Relaxed point defects in CdTi4As6O24 (P-1)

Each is one defect in a periodic cell, named by the atoms that it adds and removes. Nearby atoms may have rearranged, and its site needn't be the most stable one. Unless it was free, the lattice is the bulk crystal's, which may come from another functional.

One O vacancy (As24Cd4O95Ti16), relaxed in r2SCAN:
139
Lattice="0.0271 8.6597 9.0048 0.1766 -8.6849 9.0295 12.1929 17.2281 9.1324" pbc="T T T"
Cd 2.038 1.622 2.841
O 3.25 6.144 4.698
O 0.696 1.847 4.901
O 3.963 3.562 5.302
O 0.908 5.089 5.491
O 1.345 -0.77 5.61
As 1.838 0.838 5.65
As 4.243 5.164 5.673
As 6.06 8.854 6.885
O 2.289 1.313 7.183
O 4.038 5.404 7.315
O 4.777 7.976 7.517
O 1.005 3.783 7.845
O 1.147 -4.872 7.869
O 7.16 9.436 7.996
O 7.422 12.29 8.131
O 6.545 6.092 8.395
Ti 1.541 2.186 8.667
Ti 4.716 6.504 8.803
O 3.188 3.017 9.086
O 9.044 14.282 9.051
O 2.927 -1.981 9.324
O 2.853 6.689 9.334
Ti 7.567 10.758 9.36
Ti 10.675 15.105 9.462
O 0.314 -1.395 9.693
O 0.234 7.276 9.719
O 2.138 0.645 9.839
O 2.088 9.295 9.828
O 5.727 10.986 9.768
As 1.873 -1.003 10.145
O 4.829 4.975 10.121
As 4.418 11.979 10.134
As 4.348 3.397 10.219
As 1.788 7.662 10.157
O 5.211 7.761 10.155
O 0.844 2.855 10.51
O 0.917 -5.87 10.558
O 7.57 9.244 10.653
O 8.249 11.825 10.855
O 9.943 15.947 10.976
As 0.209 -4.528 11.282
As 6.294 8.365 11.283
O 3.882 2.843 11.733
O 3.934 11.562 11.707
O 1.42 -3.499 11.82
O 1.314 5.192 11.809
O 1.955 -0.937 11.857
Cd 1.973 1.571 11.898
O 1.901 7.743 11.864
O 6.915 7.035 12.114
O 6.838 15.656 12.093
O 5.451 0.535 12.442
O 5.403 9.253 12.395
As 8.08 12.018 12.508
As 10.448 16.37 12.502
O 10.947 17.977 12.546
O 11.391 12.087 12.668
O 6.507 2.987 12.86
O 6.474 11.691 12.932
O 8.371 13.614 12.911
O 11.6 15.363 13.229
Ti 1.603 -2.239 13.322
Ti 1.531 6.431 13.3
Ti 4.982 2.072 13.446
Ti 4.948 10.775 13.423
O 9.231 7.497 13.531
O 9.056 11.009 13.465
O 9.132 16.173 13.547
O 3.266 1.004 13.642
O 3.207 9.689 13.643
O 3.356 6.128 13.694
Ti 7.508 6.409 13.756
Ti 7.412 15.065 13.763
Ti 10.797 19.425 13.844
Ti 10.882 10.701 13.904
O 0.817 1.833 13.951
O 5.963 5.505 14.243
O 4.082 3.555 14.303
O 5.874 14.164 14.254
O 1.005 5.097 14.517
O 1.451 -0.792 14.63
As 1.956 0.812 14.696
As 4.362 5.161 14.666
O 7.058 7.938 14.806
O 6.936 16.596 14.773
O 5.602 1.5 15.088
O 5.558 10.178 15.076
O 10.598 9.435 15.305
Cd 10.331 15.599 15.302
O 10.448 18.119 15.307
O 10.973 20.673 15.343
O 11.066 12.004 15.379
O 8.532 5.657 15.461
O 8.44 14.301 15.488
As 6.171 8.841 15.902
As 12.275 13.036 15.917
As 12.16 21.729 15.884
O 2.464 1.275 16.208
O 4.162 5.403 16.307
O 4.882 8.001 16.554
O 11.437 23.056 16.614
O 11.524 14.358 16.652
As 7.985 5.224 17.006
O 7.267 9.467 17.036
As 7.929 13.85 17.033
As 10.514 18.203 17.017
As 10.489 9.692 17.093
O 7.678 12.188 17.184
O 10.231 16.563 17.341
O 6.683 6.224 17.363
O 10.391 7.948 17.38
O 12.187 9.924 17.442
O 12.073 18.572 17.483
Ti 1.641 2.129 17.679
Ti 4.841 6.446 17.816
O 9.476 19.204 17.825
O 3.322 2.939 18.145
O 9.158 14.243 18.103
Ti 7.412 10.743 18.444
Ti 10.818 15.019 18.507
O 5.704 11.044 18.806
O 5 4.914 19.012
O 5.253 7.725 19.203
O 11.355 13.401 19.317
O 11.236 22.12 19.318
O 7.578 9.236 19.683
O 8.368 11.736 19.831
O 10.094 15.888 19.991
As 6.343 8.294 20.33
As 12.278 21.398 20.394
As 8.146 11.989 21.488
As 10.589 16.35 21.513
O 11.109 17.949 21.537
O 11.47 12.107 21.68
O 8.43 13.593 21.852
O 11.726 15.33 22.244
O 9.139 11.014 22.463
Cd 10.43 15.71 24.355
